Relaxed structures: NaPbIrH6

In NaPbIrH6, every Na atom was replaced by Li, K or Rb. Each began in the structure of NaPbIrH6, and the atoms and the lattice relaxed within its symmetry.

NaPbIrH6 (F-43m), relaxed in LDA (VASP):
{"group": "F-43m", "cell": {"a": 7.29}, "sites": [["H", "24g", 0.0195, 0.25, 0.25], ["Ir", "4c", 0.25, 0.25, 0.25], ["Na", "4a", 0, 0, 0], ["Pb", "4b", 0, 0, 0.5]]}

NaPbIrH6 (F-43m), relaxed in LC-ωPBE (our DFT code):
{"group": "F-43m", "cell": {"a": 7.4}, "sites": [["H", "24g", 0.0241, 0.25, 0.25], ["Ir", "4c", 0.25, 0.25, 0.25], ["Na", "4a", 0, 0, 0], ["Pb", "4b", 0, 0, 0.5]]}

NaPbIrH6 (F-43m), relaxed in vdW-DF-cx (SIESTA):
{"group": "F-43m", "cell": {"a": 7.428}, "sites": [["H", "24g", 0.0227, 0.25, 0.25], ["Ir", "4c", 0.25, 0.25, 0.25], ["Na", "4a", 0, 0, 0], ["Pb", "4b", 0, 0, 0.5]]}

LiPbIrH6 (F-43m), unstable to distortion according to a learned potential, relaxed in PBEsol (our DFT code):
{"group": "F-43m", "cell": {"a": 7.227}, "sites": [["H", "24g", 0.0177, 0.25, 0.25], ["Ir", "4c", 0.25, 0.25, 0.25], ["Li", "4a", 0, 0, 0], ["Pb", "4b", 0, 0, 0.5]]}

LiPbIrH6 (F-43m), unstable to distortion according to a learned potential, relaxed in r2SCAN (our DFT code):
{"group": "F-43m", "cell": {"a": 7.306}, "sites": [["H", "24g", 0.0212, 0.25, 0.25], ["Ir", "4c", 0.25, 0.25, 0.25], ["Li", "4a", 0, 0, 0], ["Pb", "4b", 0, 0, 0.5]]}

LiPbIrH6 (F-43m), unstable to distortion according to a learned potential, relaxed in LDA (VASP):
{"group": "F-43m", "cell": {"a": 7.161}, "sites": [["H", "24g", 0.0153, 0.25, 0.25], ["Ir", "4c", 0.25, 0.25, 0.25], ["Li", "4a", 0, 0, 0], ["Pb", "4b", 0, 0, 0.5]]}

LiPbIrH6 (F-43m), unstable to distortion according to a learned potential, relaxed in r2SCAN+rVV10 (our DFT code):
{"group": "F-43m", "cell": {"a": 7.261}, "sites": [["H", "24g", 0.0196, 0.25, 0.25], ["Ir", "4c", 0.25, 0.25, 0.25], ["Li", "4a", 0, 0, 0], ["Pb", "4b", 0, 0, 0.5]]}

LiPbIrH6 (F-43m), unstable to distortion according to a learned potential, relaxed in LC-ωPBE (our DFT code):
{"group": "F-43m", "cell": {"a": 7.263}, "sites": [["H", "24g", 0.02, 0.25, 0.25], ["Ir", "4c", 0.25, 0.25, 0.25], ["Li", "4a", 0, 0, 0], ["Pb", "4b", 0, 0, 0.5]]}

KPbIrH6 (F-43m), unstable to distortion according to a learned potential, relaxed in PBEsol (our DFT code):
{"group": "F-43m", "cell": {"a": 7.627}, "sites": [["H", "24g", 0.0299, 0.25, 0.25], ["Ir", "4c", 0.25, 0.25, 0.25], ["K", "4a", 0, 0, 0], ["Pb", "4b", 0, 0, 0.5]]}

KPbIrH6 (F-43m), unstable to distortion according to a learned potential, relaxed in r2SCAN (our DFT code):
{"group": "F-43m", "cell": {"a": 7.699}, "sites": [["H", "24g", 0.0325, 0.25, 0.25], ["Ir", "4c", 0.25, 0.25, 0.25], ["K", "4a", 0, 0, 0], ["Pb", "4b", 0, 0, 0.5]]}

KPbIrH6 (F-43m), unstable to distortion according to a learned potential, relaxed in LDA (VASP):
{"group": "F-43m", "cell": {"a": 7.535}, "sites": [["H", "24g", 0.0269, 0.25, 0.25], ["Ir", "4c", 0.25, 0.25, 0.25], ["K", "4a", 0, 0, 0], ["Pb", "4b", 0, 0, 0.5]]}

KPbIrH6 (F-43m), unstable to distortion according to a learned potential, relaxed in r2SCAN+rVV10 (our DFT code):
{"group": "F-43m", "cell": {"a": 7.642}, "sites": [["H", "24g", 0.0307, 0.25, 0.25], ["Ir", "4c", 0.25, 0.25, 0.25], ["K", "4a", 0, 0, 0], ["Pb", "4b", 0, 0, 0.5]]}

KPbIrH6 (F-43m), unstable to distortion according to a learned potential, relaxed in LC-ωPBE (our DFT code):
{"group": "F-43m", "cell": {"a": 7.668}, "sites": [["H", "24g", 0.0317, 0.25, 0.25], ["Ir", "4c", 0.25, 0.25, 0.25], ["K", "4a", 0, 0, 0], ["Pb", "4b", 0, 0, 0.5]]}

RbPbIrH6 (F-43m), unstable to distortion according to a learned potential, relaxed in PBEsol (our DFT code):
{"group": "F-43m", "cell": {"a": 7.794}, "sites": [["H", "24g", 0.0345, 0.25, 0.25], ["Ir", "4c", 0.25, 0.25, 0.25], ["Pb", "4b", 0, 0, 0.5], ["Rb", "4a", 0, 0, 0]]}

RbPbIrH6 (F-43m), unstable to distortion according to a learned potential, relaxed in r2SCAN (our DFT code):
{"group": "F-43m", "cell": {"a": 7.875}, "sites": [["H", "24g", 0.0373, 0.25, 0.25], ["Ir", "4c", 0.25, 0.25, 0.25], ["Pb", "4b", 0, 0, 0.5], ["Rb", "4a", 0, 0, 0]]}

RbPbIrH6 (F-43m), unstable to distortion according to a learned potential, relaxed in LDA (VASP):
{"group": "F-43m", "cell": {"a": 7.701}, "sites": [["H", "24g", 0.0317, 0.25, 0.25], ["Ir", "4c", 0.25, 0.25, 0.25], ["Pb", "4b", 0, 0, 0.5], ["Rb", "4a", 0, 0, 0]]}

RbPbIrH6 (F-43m), unstable to distortion according to a learned potential, relaxed in r2SCAN+rVV10 (our DFT code):
{"group": "F-43m", "cell": {"a": 7.814}, "sites": [["H", "24g", 0.0355, 0.25, 0.25], ["Ir", "4c", 0.25, 0.25, 0.25], ["Pb", "4b", 0, 0, 0.5], ["Rb", "4a", 0, 0, 0]]}

RbPbIrH6 (F-43m), unstable to distortion according to a learned potential, relaxed in LC-ωPBE (our DFT code):
{"group": "F-43m", "cell": {"a": 7.833}, "sites": [["H", "24g", 0.0362, 0.25, 0.25], ["Ir", "4c", 0.25, 0.25, 0.25], ["Pb", "4b", 0, 0, 0.5], ["Rb", "4a", 0, 0, 0]]}

RbPbIrH6 (F-43m), unstable to distortion according to a learned potential, relaxed in vdW-DF-cx (SIESTA):
{"group": "F-43m", "cell": {"a": 7.838}, "sites": [["H", "24g", 0.0344, 0.25, 0.25], ["Ir", "4c", 0.25, 0.25, 0.25], ["Pb", "4b", 0, 0, 0.5], ["Rb", "4a", 0, 0, 0]]}
